Relaxed crystal structures

La2ZnSiN4 (I-4), relaxed in HSE06:
{"group": "I-4", "cell": {"a": 5.585, "c": 7.115}, "sites": [["Si", "2a", 0, 0, 0], ["Zn", "2c", 0, 0.5, 0.25], ["La", "2b", 0, 0, 0.5], ["La", "2d", 0, 0.5, 0.75], ["N", "8g", 0.1707, 0.2217, 0.1178]]}

ZnMoSi2N4Cl2 (Pc), relaxed in HSE06:
{"group": "Pc", "cell": {"a": 4.995, "b": 23.851, "c": 5.747, "beta": 90.01}, "sites": [["Mo", "2a", 0, 0, 0], ["Mo", "2a", 0.5, 0, 0.25], ["N", "2a", 0.3332, 0.0517, 0], ["N", "2a", 0.3332, 0.0517, 0.5], ["N", "2a", 0.8332, 0.0517, 0.25], ["N", "2a", 0.8332, 0.0517, 0.75], ["Si", "2a", 0.3327, 0.1244, 0], ["Si", "2a", 0.3327, 0.1244, 0.5], ["Si", "2a", 0.8327, 0.1244, 0.25], ["Si", "2a", 0.8327, 0.1244, 0.75], ["N", "2a", 0.6657, 0.1453, 0], ["N", "2a", 0.6657, 0.1454, 0.4999], ["N", "2a", 0.1657, 0.1453, 0.25], ["N", "2a", 0.1657, 0.1454, 0.75], ["Cl", "2a", 0.4201, 0.318, 0.095], ["Cl", "2a", 0.9201, 0.318, 0.595], ["Zn", "2a", 0.1701, 0.3728, 0.845], ["Zn", "2a", 0.6701, 0.3728, 0.345], ["Cl", "2a", 0.4201, 0.4276, 0.595], ["Cl", "2a", 0.9201, 0.4276, 0.095]]}

ZnSiP2 (Pna21), relaxed in HSE06:
{"group": "Pna2_1", "cell": {"a": 6.47, "b": 7.61, "c": 6.219}, "sites": [["Zn", "4a", 0.0884, 0.6237, 0], ["Si", "4a", 0.0745, 0.1262, -0.0023], ["P", "4a", 0.0694, 0.1172, 0.362], ["P", "4a", 0.0952, 0.6332, 0.383]]}

ZnSiP2 (Pca21), relaxed in HSE06:
{"group": "Pca2_1", "cell": {"a": 6.472, "b": 7.625, "c": 12.383}, "sites": [["Si", "4a", 0.9012, 0.8752, 0], ["Zn", "4a", 0.9085, 0.3749, 0.0008], ["Zn", "4a", 0.2434, 0.8741, 0.2509], ["Si", "4a", 0.2455, 0.3758, 0.2507], ["P", "4a", 0.8978, 0.8651, 0.1833], ["P", "4a", 0.917, 0.3849, 0.193], ["P", "4a", 0.2503, 0.3665, 0.4325], ["P", "4a", 0.2671, 0.8838, 0.4426]]}

K2ZnSi4 (P-4m2), relaxed in HSE06:
{"group": "P-4m2", "cell": {"a": 6.868, "c": 5.59}, "sites": [["Zn", "1d", 0, 0, 0.5], ["Si", "4j", 0.1907, 0, 0.1302], ["K", "2g", 0, 0.5, 0.3429]]}

ZnSiP2 (Pna21), relaxed in HSE06:
{"group": "Pna2_1", "cell": {"a": 6.473, "b": 7.635, "c": 18.549}, "sites": [["Si", "4a", 0.227, 0.1251, 0], ["Zn", "4a", 0.2354, 0.6252, 0.0006], ["Zn", "4a", 0.5683, 0.1244, 0.1669], ["Si", "4a", 0.5722, 0.6257, 0.1679], ["Si", "4a", 0.9194, 0.1253, 0.3332], ["Zn", "4a", 0.921, 0.6244, 0.3343], ["P", "4a", 0.2228, 0.1149, 0.1222], ["P", "4a", 0.2435, 0.635, 0.1292], ["P", "4a", 0.577, 0.6154, 0.2893], ["P", "4a", 0.5894, 0.1349, 0.2948], ["P", "4a", 0.9233, 0.1165, 0.4547], ["P", "4a", 0.9411, 0.6337, 0.4621]]}

CdZnSi2P4 (Pc), relaxed in r2SCAN:
{"group": "Pn", "cell": {"a": 7.764, "b": 6.554, "c": 6.321, "beta": 90.07}, "sites": [["Zn", "2a", 0.6237, 0.8395, 0], ["Cd", "2a", 0.8772, 0.3388, 0.0013], ["Si", "2a", 0.1272, 0.8254, -0.0025], ["Si", "2a", 0.3747, 0.3182, -0.0026], ["P", "2a", 0.1073, 0.8284, 0.3561], ["P", "2a", 0.3831, 0.2984, 0.3559], ["P", "2a", 0.6444, 0.8521, 0.3753], ["P", "2a", 0.8677, 0.3489, 0.4031]]}

ZnSiP2 (Pca21), relaxed in HSE06:
{"group": "Pca2_1", "cell": {"a": 6.474, "b": 7.637, "c": 24.72}, "sites": [["Si", "4a", 0.5533, 0.8754, 0], ["Zn", "4a", 0.5611, 0.3749, 0.0004], ["Zn", "4a", 0.8944, 0.8744, 0.1255], ["Si", "4a", 0.8979, 0.3756, 0.1257], ["Si", "4a", 0.246, 0.8749, 0.2504], ["Zn", "4a", 0.2461, 0.3751, 0.2504], ["Zn", "4a", 0.5945, 0.8746, 0.3754], ["Si", "4a", 0.5934, 0.3752, 0.375], ["P", "4a", 0.5491, 0.8651, 0.0917], ["P", "4a", 0.5691, 0.3848, 0.0969], ["P", "4a", 0.9026, 0.3653, 0.2168], ["P", "4a", 0.9158, 0.8849, 0.2216], ["P", "4a", 0.2502, 0.8651, 0.3416], ["P", "4a", 0.2636, 0.3851, 0.3463], ["P", "4a", 0.5973, 0.3663, 0.4661], ["P", "4a", 0.615, 0.8839, 0.4713]]}
